Relaxed surfaces of TlMgB5O10 (P21/c)

Miller indices refer to the conventional cell with roughly a = 8.5 Å, b = 7.6 Å, c = 12.2 Å, beta = 130.2°. A slab's termination, or an adsorbate's site, needn't be the most stable one. Unless it was free, the lattice is the bulk crystal's, which may come from another functional.

A (10-2) slab (40 B, 8 Mg, 80 O and 8 Tl atoms), relaxed in r2SCAN with the first 68 atoms held:
136
Lattice="7.6371 0 0 0 13.1294 0 0 0 26.0672" pbc="T T F"
O 3.508 2.2 9.124
O 0.31 8.765 9.124
B 2.438 1.198 9.35
O 4.019 5.241 9.311
B 1.381 7.763 9.35
O 7.437 11.806 9.311
O 5.846 0.472 9.379
O 5.61 7.037 9.379
B 0.513 2.887 9.62
B 3.305 9.452 9.62
O 1.141 4.204 9.687
B 0.28 5.398 9.699
O 2.677 10.768 9.687
B 3.539 11.962 9.699
B 4.655 6.245 9.971
B 6.801 12.81 9.971
O 2.848 0.046 10.143
O 0.97 6.61 10.143
O 1.431 1.896 10.169
O 2.388 8.461 10.169
O 6.901 2.826 10.345
O 4.554 9.391 10.345
Mg 3.057 3.757 10.42
Mg 0.761 10.321 10.42
O 6.807 5.165 10.685
O 4.648 11.729 10.685
B 6.265 3.935 10.818
B 5.191 10.5 10.818
O 4.4 6.546 11.293
O 7.056 13.111 11.293
O 5.05 3.677 11.424
O 6.405 10.242 11.424
Tl 5.286 1.375 11.527
Tl 6.17 7.939 11.527
Tl 1.467 0.488 12.04
Tl 2.351 7.053 12.04
O 2.587 4.75 12.143
O 1.232 11.315 12.143
O 3.237 1.881 12.274
O 0.581 8.446 12.274
B 1.372 4.492 12.75
B 2.446 11.057 12.75
O 0.83 3.263 12.882
O 2.989 9.828 12.882
Mg 4.58 4.671 13.148
Mg 6.876 11.235 13.148
O 0.736 5.601 13.222
O 3.083 12.166 13.222
O 6.667 1.817 13.425
O 6.206 6.531 13.398
O 4.789 8.382 13.425
O 5.249 13.096 13.398
B 2.982 2.182 13.596
B 0.837 8.747 13.596
B 7.357 3.03 13.868
O 6.496 4.224 13.88
B 7.124 5.54 13.947
B 4.098 9.594 13.868
O 4.96 10.788 13.88
B 4.332 12.105 13.947
B 6.256 0.664 14.218
O 2.027 1.391 14.188
B 5.199 7.229 14.218
O 1.792 7.955 14.188
O 3.618 3.186 14.257
O 0.2 9.751 14.257
O 4.129 6.227 14.443
O 7.327 12.792 14.443
O 0.767 1.253 6.138
O 3.051 7.818 6.138
O 1.086 4.334 6.166
O 2.733 10.898 6.166
Tl 1.303 6.503 6.333
Tl 2.516 13.067 6.333
B 2.362 3.97 6.684
B 1.456 10.535 6.685
O 2.858 2.715 6.822
O 0.96 9.28 6.821
O 3.122 5.024 7.081
O 0.696 11.589 7.082
O 4.575 1.108 7.269
Mg 6.835 4.021 7.254
O 5.352 5.817 7.288
O 6.881 7.673 7.269
Mg 4.62 10.586 7.254
O 6.104 12.382 7.288
B 0.864 1.571 7.45
B 2.954 8.136 7.45
B 4.018 2.39 7.748
O 4.936 3.54 7.725
B 7.438 8.955 7.748
O 6.519 10.105 7.725
B 4.37 4.924 7.821
B 7.086 11.489 7.821
B 5.187 0.027 8.082
O 0.191 2.551 8.143
B 6.269 6.592 8.082
O 3.627 9.115 8.143
O 1.734 0.763 8.186
O 2.084 7.327 8.186
O 7.365 5.596 8.374
O 4.091 12.16 8.374
O 0.273 2.832 15.193
O 3.546 9.397 15.193
O 5.553 1.1 15.381
O 7.446 5.877 15.425
O 5.903 7.665 15.381
O 4.01 12.441 15.424
B 1.368 1.835 15.486
B 2.451 8.4 15.486
B 3.267 3.503 15.747
B 0.551 10.068 15.747
O 2.701 4.887 15.842
B 3.619 6.037 15.82
O 1.118 11.452 15.842
B 0.2 12.602 15.82
B 4.683 0.292 16.118
B 6.773 6.856 16.118
O 0.757 0.754 16.298
O 2.285 2.61 16.279
Mg 0.802 4.406 16.314
O 3.063 7.319 16.299
O 1.533 9.175 16.279
Mg 3.017 10.972 16.314
O 4.514 3.403 16.486
O 6.941 9.968 16.485
O 4.779 5.712 16.746
O 6.677 12.277 16.746
B 5.275 4.457 16.883
B 6.181 11.022 16.882
Tl 6.335 1.925 17.235
Tl 5.121 8.49 17.234
O 4.586 0.609 17.429
O 6.551 4.094 17.401
O 6.869 7.174 17.429
O 4.904 10.658 17.401

A (10-2) slab (40 B, 8 Mg, 80 O and 8 Tl atoms), relaxed in r2SCAN with the first 42 atoms held:
136
Lattice="7.6371 0 0 0 13.1294 0 0 0 26.0672" pbc="T T F"
O 0.767 1.253 6.138
O 3.051 7.818 6.138
O 1.086 4.334 6.165
O 2.733 10.898 6.165
Tl 1.303 6.503 6.333
Tl 2.516 13.067 6.333
B 2.362 3.97 6.684
B 1.456 10.535 6.684
O 2.858 2.715 6.822
O 0.96 9.28 6.821
O 3.122 5.024 7.081
O 0.696 11.589 7.082
O 4.575 1.108 7.269
Mg 6.835 4.021 7.254
O 5.352 5.817 7.288
O 6.881 7.673 7.269
Mg 4.62 10.586 7.253
O 6.104 12.382 7.288
B 0.864 1.571 7.45
B 2.954 8.136 7.45
B 4.018 2.39 7.748
O 4.936 3.54 7.725
B 7.438 8.955 7.748
O 6.519 10.105 7.725
B 4.37 4.924 7.82
B 7.086 11.489 7.821
B 5.187 0.027 8.082
O 0.191 2.551 8.143
B 6.269 6.592 8.082
O 3.627 9.115 8.143
O 1.734 0.763 8.186
O 2.084 7.327 8.186
O 7.365 5.596 8.374
O 4.091 12.16 8.374
O 3.508 2.2 9.124
O 0.31 8.765 9.124
B 2.438 1.198 9.349
O 4.019 5.241 9.311
B 1.381 7.763 9.349
O 7.437 11.806 9.311
O 5.846 0.472 9.379
O 5.61 7.037 9.379
B 0.521 2.878 9.641
B 3.298 9.443 9.64
O 1.133 4.21 9.71
B 0.26 5.395 9.738
O 2.685 10.774 9.709
B 3.558 11.96 9.738
B 4.619 6.27 9.954
B 6.837 12.835 9.954
O 2.903 0.071 10.191
O 1.468 1.93 10.203
O 0.915 6.635 10.191
O 2.351 8.495 10.203
O 6.9 2.804 10.333
O 4.555 9.368 10.332
Mg 3.056 3.794 10.389
Mg 0.763 10.358 10.389
O 6.758 5.129 10.678
O 4.697 11.693 10.678
B 6.23 3.887 10.808
B 5.226 10.452 10.808
O 7.127 0.021 11.249
O 4.329 6.586 11.249
O 5.001 3.592 11.389
O 6.455 10.157 11.389
Tl 5.206 1.3 11.492
Tl 6.25 7.865 11.492
Tl 1.457 0.53 12.115
Tl 2.362 7.095 12.115
O 2.624 4.703 12.169
O 1.195 11.267 12.169
O 3.222 1.782 12.594
O 0.597 8.347 12.595
B 1.4 4.425 12.733
B 2.419 10.99 12.733
O 0.888 3.181 12.896
O 2.931 9.745 12.896
O 0.703 5.524 13.139
O 3.116 12.089 13.139
Mg 4.487 4.549 13.204
O 6.106 6.365 13.236
Mg 6.969 11.113 13.204
O 5.35 12.93 13.236
O 6.753 1.693 13.298
O 4.704 8.258 13.298
O 6.453 4.106 13.721
O 5.003 10.671 13.72
B 7.345 2.942 13.789
B 7.065 5.429 13.819
B 4.112 9.507 13.789
B 4.391 11.994 13.819
B 2.918 2.135 13.904
B 0.901 8.699 13.904
B 6.275 0.567 14.098
B 5.181 7.132 14.097
O 2.009 1.336 14.548
O 3.457 3.243 14.501
O 4.135 6.17 14.501
O 1.81 7.901 14.549
O 0.362 9.808 14.501
O 7.321 12.734 14.501
O 5.482 1.084 15.197
O 0.161 2.819 15.17
O 5.974 7.648 15.197
O 3.658 9.384 15.17
O 7.359 5.743 15.275
O 4.098 12.308 15.275
B 1.237 1.898 15.654
B 2.582 8.463 15.654
B 4.645 0.245 15.936
B 3.664 6.059 15.921
B 6.811 6.809 15.936
B 0.155 12.624 15.921
B 3.124 3.593 15.97
O 2.657 5.002 16.024
B 0.695 10.158 15.97
O 1.163 11.567 16.025
O 0.576 0.831 16.448
Mg 0.695 4.407 16.363
O 3.244 7.396 16.448
Mg 3.124 10.972 16.364
O 2.043 2.787 16.494
O 1.777 9.352 16.494
O 4.365 3.413 16.716
O 7.091 9.978 16.716
O 4.839 5.707 16.78
O 6.617 12.271 16.78
B 5.238 4.429 16.984
B 6.218 10.994 16.985
O 4.45 0.57 17.23
Tl 6.214 1.859 17.164
O 7.006 7.135 17.23
Tl 5.242 8.424 17.164
O 6.51 4.021 17.423
O 4.946 10.585 17.423

A (10-2) slab with H added as an adsorbate (40 B, 1 H, 8 Mg, 80 O and 8 Tl atoms, net moment 1 μB), relaxed in r2SCAN with the first 42 atoms held:
137
Lattice="7.6371 0 0 0 13.1294 0 0 0 26.0672" pbc="T T F"
O 0.767 1.253 6.138
O 3.051 7.818 6.138
O 1.086 4.334 6.165
O 2.733 10.898 6.165
Tl 1.303 6.503 6.333
Tl 2.516 13.067 6.333
B 2.362 3.97 6.684
B 1.456 10.535 6.684
O 2.858 2.715 6.822
O 0.96 9.28 6.821
O 3.122 5.024 7.081
O 0.696 11.589 7.082
O 4.575 1.108 7.269
Mg 6.835 4.021 7.254
O 5.352 5.817 7.288
O 6.881 7.673 7.269
Mg 4.62 10.586 7.253
O 6.104 12.382 7.288
B 0.864 1.571 7.45
B 2.954 8.136 7.45
B 4.018 2.39 7.748
O 4.936 3.54 7.725
B 7.438 8.955 7.748
O 6.519 10.105 7.725
B 4.37 4.924 7.82
B 7.086 11.489 7.821
B 5.187 0.027 8.082
O 0.191 2.551 8.143
B 6.269 6.592 8.082
O 3.627 9.115 8.143
O 1.734 0.763 8.186
O 2.084 7.327 8.186
O 7.365 5.596 8.374
O 4.091 12.16 8.374
O 3.508 2.2 9.124
O 0.31 8.765 9.124
B 2.438 1.198 9.349
O 4.019 5.241 9.311
B 1.381 7.763 9.349
O 7.437 11.806 9.311
O 5.846 0.472 9.379
O 5.61 7.037 9.379
B 3.297 9.447 9.634
B 0.524 2.871 9.651
O 1.133 4.207 9.722
B 0.256 5.389 9.738
O 2.681 10.773 9.694
B 3.548 11.962 9.733
B 4.619 6.272 9.953
B 6.838 12.833 9.955
O 2.892 0.065 10.188
O 1.47 1.925 10.21
O 0.922 6.63 10.186
O 2.351 8.495 10.201
O 6.905 2.796 10.342
O 4.556 9.38 10.327
Mg 3.069 3.781 10.389
Mg 0.766 10.352 10.388
O 6.746 5.125 10.665
O 4.676 11.705 10.686
B 6.224 3.881 10.802
B 5.219 10.47 10.804
O 4.319 6.599 11.251
O 7.13 13.126 11.256
O 4.995 3.589 11.378
O 6.446 10.184 11.381
Tl 5.213 1.282 11.501
Tl 6.194 7.883 11.519
Tl 1.48 0.477 12.143
Tl 2.314 7.082 12.076
O 2.662 4.686 12.182
O 1.26 11.229 12.157
O 0.543 8.378 12.542
O 3.254 1.749 12.587
B 1.42 4.408 12.704
B 2.473 10.951 12.755
O 0.923 3.168 12.908
O 3.006 9.705 12.877
O 0.689 5.519 13.018
Mg 6.954 11.138 13.148
Mg 4.509 4.551 13.199
O 6.731 1.712 13.266
O 6.11 6.357 13.284
O 3.124 12.044 13.254
O 5.368 12.902 13.273
O 4.829 8.258 13.379
O 6.472 4.087 13.676
B 7.356 2.931 13.771
B 7.083 5.406 13.769
B 4.167 9.475 13.816
O 5.034 10.647 13.785
B 2.964 2.091 13.902
B 0.829 8.716 13.852
B 4.417 11.975 13.919
B 6.33 0.572 14.068
B 5.263 7.136 14.212
O 7.479 12.768 14.327
O 2.027 1.315 14.519
O 3.517 3.188 14.517
O 1.764 7.919 14.467
O 0.293 9.801 14.492
O 4.156 6.192 14.578
O 0.172 2.789 15.161
O 7.438 5.668 15.183
O 3.661 9.28 15.168
O 5.65 0.992 15.253
O 6.036 7.575 15.368
O 4.184 12.274 15.369
B 1.249 1.838 15.632
B 2.534 8.491 15.556
B 0.219 12.608 15.742
B 3.662 5.979 15.924
B 6.996 6.745 15.908
B 3.149 3.517 15.966
O 2.672 4.927 16.014
B 0.679 10.147 15.951
O 1.158 11.537 15.979
B 5.113 13.075 16.082
Mg 0.7 4.361 16.347
O 0.588 0.75 16.383
O 2.993 7.284 16.444
O 1.764 9.331 16.439
Mg 3.196 10.887 16.367
O 6.461 12.148 16.379
O 2.065 2.717 16.489
O 4.387 3.403 16.743
O 7.159 9.96 16.81
O 4.797 5.723 16.867
B 6.162 10.892 16.878
B 5.232 4.447 17.025
H 2.224 7.087 17.003
O 7.508 6.921 17.145
Tl 6.232 1.941 17.202
O 4.788 0.436 17.369
O 6.522 4.066 17.435
O 4.958 10.541 17.396
Tl 5.736 8.243 17.781

A (10-2) slab with H added as an adsorbate (40 B, 1 H, 8 Mg, 80 O and 8 Tl atoms, net moment 1 μB), relaxed in r2SCAN with the first 42 atoms held:
137
Lattice="7.6371 0 0 0 13.1294 0 0 0 26.0672" pbc="T T F"
O 0.767 1.253 6.138
O 3.051 7.818 6.138
O 1.086 4.334 6.165
O 2.733 10.898 6.165
Tl 1.303 6.503 6.333
Tl 2.516 13.067 6.333
B 2.362 3.97 6.684
B 1.456 10.535 6.684
O 2.858 2.715 6.822
O 0.96 9.28 6.821
O 3.122 5.024 7.081
O 0.696 11.589 7.082
O 4.575 1.108 7.269
Mg 6.835 4.021 7.254
O 5.352 5.817 7.288
O 6.881 7.673 7.269
Mg 4.62 10.586 7.253
O 6.104 12.382 7.288
B 0.864 1.571 7.45
B 2.954 8.136 7.45
B 4.018 2.39 7.748
O 4.936 3.54 7.725
B 7.438 8.955 7.748
O 6.519 10.105 7.725
B 4.37 4.924 7.82
B 7.086 11.489 7.821
B 5.187 0.027 8.082
O 0.191 2.551 8.143
B 6.269 6.592 8.082
O 3.627 9.115 8.143
O 1.734 0.763 8.186
O 2.084 7.327 8.186
O 7.365 5.596 8.374
O 4.091 12.16 8.374
O 3.508 2.2 9.124
O 0.31 8.765 9.124
B 2.438 1.198 9.349
O 4.019 5.241 9.311
B 1.381 7.763 9.349
O 7.437 11.806 9.311
O 5.846 0.472 9.379
O 5.61 7.037 9.379
B 0.524 2.878 9.64
B 3.293 9.444 9.639
O 1.138 4.207 9.706
B 0.27 5.395 9.736
O 2.677 10.771 9.705
B 3.55 11.957 9.733
B 4.63 6.268 9.952
B 6.841 12.836 9.95
O 2.89 0.065 10.185
O 1.467 1.928 10.204
O 0.939 6.624 10.182
O 2.351 8.49 10.203
O 6.899 2.815 10.332
O 4.545 9.369 10.339
Mg 3.055 3.787 10.401
Mg 0.738 10.339 10.39
O 6.779 5.142 10.696
O 4.687 11.699 10.67
B 6.24 3.904 10.816
B 5.212 10.46 10.81
O 7.141 0.023 11.243
O 4.343 6.578 11.262
O 5.012 3.616 11.397
O 6.43 10.171 11.402
Tl 5.248 1.308 11.497
Tl 6.163 7.872 11.571
Tl 1.495 0.49 12.101
Tl 2.31 7.079 12.082
O 2.602 4.728 12.186
O 1.19 11.219 12.163
O 3.269 1.797 12.545
O 0.516 8.344 12.515
B 2.423 10.939 12.706
B 1.389 4.422 12.776
O 0.895 3.166 12.89
O 2.944 9.697 12.883
O 3.124 12.053 13.077
Mg 4.532 4.53 13.201
Mg 6.932 11.114 13.196
O 5.363 12.886 13.23
O 6.766 1.659 13.306
O 0.702 5.499 13.261
O 6.095 6.331 13.39
O 4.739 8.225 13.43
B 7.37 2.899 13.806
O 6.465 4.05 13.762
B 0.812 8.693 13.831
O 4.976 10.642 13.763
B 4.375 11.968 13.807
B 2.976 2.126 13.861
B 7.054 5.371 13.933
B 4.092 9.477 13.85
B 6.276 0.53 14.1
B 5.183 7.101 14.246
O 1.748 7.908 14.437
O 2.074 1.309 14.489
O 3.514 3.226 14.482
O 4.079 6.087 14.545
O 0.258 9.768 14.46
O 7.332 12.707 14.497
O 5.476 1.046 15.193
O 0.227 2.754 15.17
O 3.575 9.355 15.194
O 4.032 12.306 15.232
O 7.304 5.623 15.406
O 5.841 7.5 15.46
B 1.323 1.844 15.623
B 2.484 8.436 15.615
B 3.244 6.116 15.661
B 4.575 0.237 15.897
B 0.622 10.113 15.945
B 0.225 12.588 15.888
B 3.216 3.535 15.957
O 1.171 11.497 15.97
O 2.649 4.929 16.05
B 6.765 6.693 16.098
O 2.988 7.268 16.333
O 0.706 0.761 16.411
Mg 3.124 10.927 16.372
O 2.148 2.707 16.473
Mg 0.686 4.249 16.452
O 1.656 9.268 16.461
O 4.472 3.4 16.672
O 7.015 9.997 16.684
O 6.701 12.307 16.814
B 6.181 11.043 16.983
O 4.391 0.521 17.199
Tl 6.313 1.55 17.216
B 5.337 4.145 17.392
O 7.04 6.897 17.398
O 4.914 10.763 17.43
O 6.637 3.635 17.623
Tl 5.277 8.438 17.64
O 4.998 5.348 17.925
H 5.817 5.821 18.167

A (10-2) slab with H added as an adsorbate (40 B, 1 H, 8 Mg, 80 O and 8 Tl atoms, net moment 1 μB), relaxed in r2SCAN with the first 42 atoms held:
137
Lattice="7.6371 0 0 0 13.1294 0 0 0 26.0672" pbc="T T F"
O 0.767 1.253 6.138
O 3.051 7.818 6.138
O 1.086 4.334 6.165
O 2.733 10.898 6.165
Tl 1.303 6.503 6.333
Tl 2.516 13.067 6.333
B 2.362 3.97 6.684
B 1.456 10.535 6.684
O 2.858 2.715 6.822
O 0.96 9.28 6.821
O 3.122 5.024 7.081
O 0.696 11.589 7.082
O 4.575 1.108 7.269
Mg 6.835 4.021 7.254
O 5.352 5.817 7.288
O 6.881 7.673 7.269
Mg 4.62 10.586 7.253
O 6.104 12.382 7.288
B 0.864 1.571 7.45
B 2.954 8.136 7.45
B 4.018 2.39 7.748
O 4.936 3.54 7.725
B 7.438 8.955 7.748
O 6.519 10.105 7.725
B 4.37 4.924 7.82
B 7.086 11.489 7.821
B 5.187 0.027 8.082
O 0.191 2.551 8.143
B 6.269 6.592 8.082
O 3.627 9.115 8.143
O 1.734 0.763 8.186
O 2.084 7.327 8.186
O 7.365 5.596 8.374
O 4.091 12.16 8.374
O 3.508 2.2 9.124
O 0.31 8.765 9.124
B 2.438 1.198 9.349
O 4.019 5.241 9.311
B 1.381 7.763 9.349
O 7.437 11.806 9.311
O 5.846 0.472 9.379
O 5.61 7.037 9.379
B 0.521 2.874 9.645
B 3.297 9.447 9.631
O 1.135 4.207 9.713
B 0.262 5.393 9.738
O 2.679 10.773 9.693
B 3.545 11.964 9.733
B 4.623 6.268 9.956
B 6.836 12.832 9.957
O 2.892 0.069 10.187
O 1.465 1.925 10.206
O 0.925 6.631 10.186
O 2.356 8.494 10.198
O 6.899 2.803 10.332
O 4.557 9.381 10.323
Mg 3.061 3.784 10.389
Mg 0.77 10.351 10.391
O 6.759 5.131 10.677
O 4.671 11.707 10.689
B 6.228 3.889 10.803
B 5.212 10.472 10.806
O 7.117 0.001 11.259
O 4.336 6.593 11.257
O 4.997 3.601 11.378
O 6.44 10.188 11.385
Tl 5.199 1.292 11.481
Tl 6.212 7.895 11.498
Tl 1.459 0.505 12.141
Tl 2.34 7.095 12.084
O 1.244 11.263 12.149
O 2.643 4.705 12.169
O 0.574 8.404 12.504
O 3.242 1.777 12.559
B 1.411 4.433 12.714
B 2.456 10.989 12.744
O 0.896 3.195 12.886
O 2.99 9.745 12.858
O 0.71 5.542 13.093
Mg 6.94 11.157 13.138
Mg 4.495 4.551 13.19
O 6.716 1.748 13.262
O 6.153 6.435 13.276
O 3.104 12.08 13.252
O 5.347 12.944 13.269
O 4.776 8.289 13.377
O 6.46 4.134 13.683
B 7.343 2.967 13.765
B 7.075 5.445 13.787
B 0.85 8.725 13.821
B 4.13 9.52 13.815
O 5.016 10.685 13.788
B 2.961 2.114 13.877
B 4.401 12.018 13.916
B 6.317 0.606 14.061
B 5.234 7.161 14.171
O 7.464 12.787 14.314
O 1.761 7.909 14.447
O 2.015 1.344 14.49
O 3.523 3.203 14.49
O 4.188 6.169 14.52
O 0.287 9.798 14.46
O 0.175 2.827 15.153
O 7.378 5.723 15.229
O 3.579 9.378 15.161
O 5.656 1.025 15.253
O 5.994 7.64 15.354
O 4.161 12.338 15.36
B 1.251 1.866 15.615
B 2.525 8.434 15.584
B 0.195 12.624 15.73
B 3.16 3.557 15.938
B 3.636 6.059 15.889
B 6.959 6.837 15.882
B 0.622 10.127 15.929
O 2.68 4.959 15.973
O 1.117 11.523 15.971
B 5.11 13.114 16.083
Mg 0.742 4.41 16.327
Mg 3.091 10.983 16.3
O 0.593 0.763 16.361
O 3.094 7.331 16.371
O 6.44 12.168 16.367
O 2.078 2.743 16.463
O 1.672 9.27 16.455
O 4.403 3.444 16.711
O 7.068 9.94 16.745
O 4.82 5.76 16.838
B 6.119 10.901 16.842
B 5.247 4.485 16.997
O 7.521 7.072 17.127
Tl 6.242 1.985 17.192
H 0.418 7.887 17.172
O 4.875 10.627 17.348
O 4.799 0.481 17.37
O 6.538 4.11 17.418
Tl 4.968 8.303 17.479

A (10-2) slab (40 B, 8 Mg, 80 O and 8 Tl atoms), relaxed in r2SCAN with the first 42 atoms held:
136
Lattice="7.6371 0 0 0 13.1294 0 0 0 26.0672" pbc="T T F"
O 0.767 1.253 6.138
O 3.051 7.818 6.138
O 1.086 4.334 6.165
O 2.733 10.898 6.165
Tl 1.303 6.503 6.333
Tl 2.516 13.067 6.333
B 2.362 3.97 6.684
B 1.456 10.535 6.684
O 2.858 2.715 6.822
O 0.96 9.28 6.821
O 3.122 5.024 7.081
O 0.696 11.589 7.082
O 4.575 1.108 7.269
Mg 6.835 4.021 7.254
O 5.352 5.817 7.288
O 6.881 7.673 7.269
Mg 4.62 10.586 7.253
O 6.104 12.382 7.288
B 0.864 1.571 7.45
B 2.954 8.136 7.45
B 4.018 2.39 7.748
O 4.936 3.54 7.725
B 7.438 8.955 7.748
O 6.519 10.105 7.725
B 4.37 4.924 7.82
B 7.086 11.489 7.821
B 5.187 0.027 8.082
O 0.191 2.551 8.143
B 6.269 6.592 8.082
O 3.627 9.115 8.143
O 1.734 0.763 8.186
O 2.084 7.327 8.186
O 7.365 5.596 8.374
O 4.091 12.16 8.374
O 3.508 2.2 9.124
O 0.31 8.765 9.124
B 2.438 1.198 9.349
O 4.019 5.241 9.311
B 1.381 7.763 9.349
O 7.437 11.806 9.311
O 5.846 0.472 9.379
O 5.61 7.037 9.379
B 0.521 2.876 9.643
B 3.298 9.445 9.635
O 1.134 4.208 9.71
B 0.262 5.393 9.738
O 2.684 10.774 9.699
B 3.552 11.963 9.736
B 4.619 6.268 9.955
B 6.835 12.832 9.958
O 2.899 0.071 10.191
O 1.465 1.926 10.205
O 0.919 6.634 10.19
O 2.354 8.495 10.2
O 6.898 2.803 10.33
O 4.559 9.376 10.324
Mg 3.056 3.79 10.389
Mg 0.775 10.359 10.386
O 6.761 5.13 10.678
O 4.683 11.7 10.686
B 6.229 3.888 10.806
B 5.222 10.463 10.803
O 7.115 0.007 11.26
O 4.332 6.585 11.251
O 5 3.599 11.386
O 6.456 10.173 11.373
Tl 5.191 1.294 11.484
Tl 6.247 7.878 11.472
Tl 1.453 0.524 12.14
Tl 2.361 7.101 12.105
O 2.627 4.7 12.167
O 1.229 11.28 12.152
O 3.227 1.786 12.579
O 0.59 8.375 12.553
B 1.399 4.434 12.724
B 2.44 11.004 12.748
O 0.872 3.198 12.888
O 2.962 9.759 12.862
O 0.713 5.544 13.128
Mg 6.958 11.146 13.141
Mg 4.487 4.549 13.191
O 6.128 6.402 13.234
O 3.099 12.089 13.249
O 6.691 1.757 13.278
O 4.724 8.274 13.286
O 5.334 12.954 13.269
O 6.453 4.148 13.727
O 5.021 10.681 13.73
B 7.327 2.973 13.78
B 7.076 5.462 13.811
B 4.128 9.52 13.772
B 2.94 2.124 13.896
B 0.873 8.713 13.866
B 4.402 12.01 13.897
B 6.295 0.61 14.073
B 5.191 7.151 14.086
O 7.434 12.79 14.338
O 2 1.35 14.514
O 3.491 3.222 14.504
O 4.134 6.182 14.475
O 1.793 7.917 14.502
O 0.316 9.805 14.48
O 3.644 9.381 15.141
O 0.156 2.828 15.16
O 5.963 7.661 15.207
O 5.623 1.022 15.265
O 7.379 5.778 15.269
O 4.172 12.297 15.355
B 1.225 1.881 15.63
B 2.564 8.473 15.61
B 0.186 12.641 15.749
B 3.637 6.065 15.881
B 6.815 6.829 15.935
B 0.664 10.145 15.94
B 3.122 3.578 15.953
O 2.646 4.992 15.98
O 1.115 11.56 15.981
B 5.073 13.112 16.087
Mg 0.701 4.412 16.328
Mg 3.088 10.976 16.307
O 0.564 0.783 16.382
O 3.198 7.393 16.411
O 6.428 12.177 16.418
O 2.041 2.768 16.478
O 1.758 9.357 16.453
O 4.354 3.437 16.733
O 7.1 9.957 16.748
O 4.803 5.736 16.764
B 6.148 10.906 16.865
B 5.218 4.47 16.977
Tl 6.194 1.971 17.214
O 6.988 7.128 17.24
Tl 5.185 8.356 17.184
O 4.737 0.467 17.368
O 6.504 4.09 17.407
O 4.906 10.52 17.366
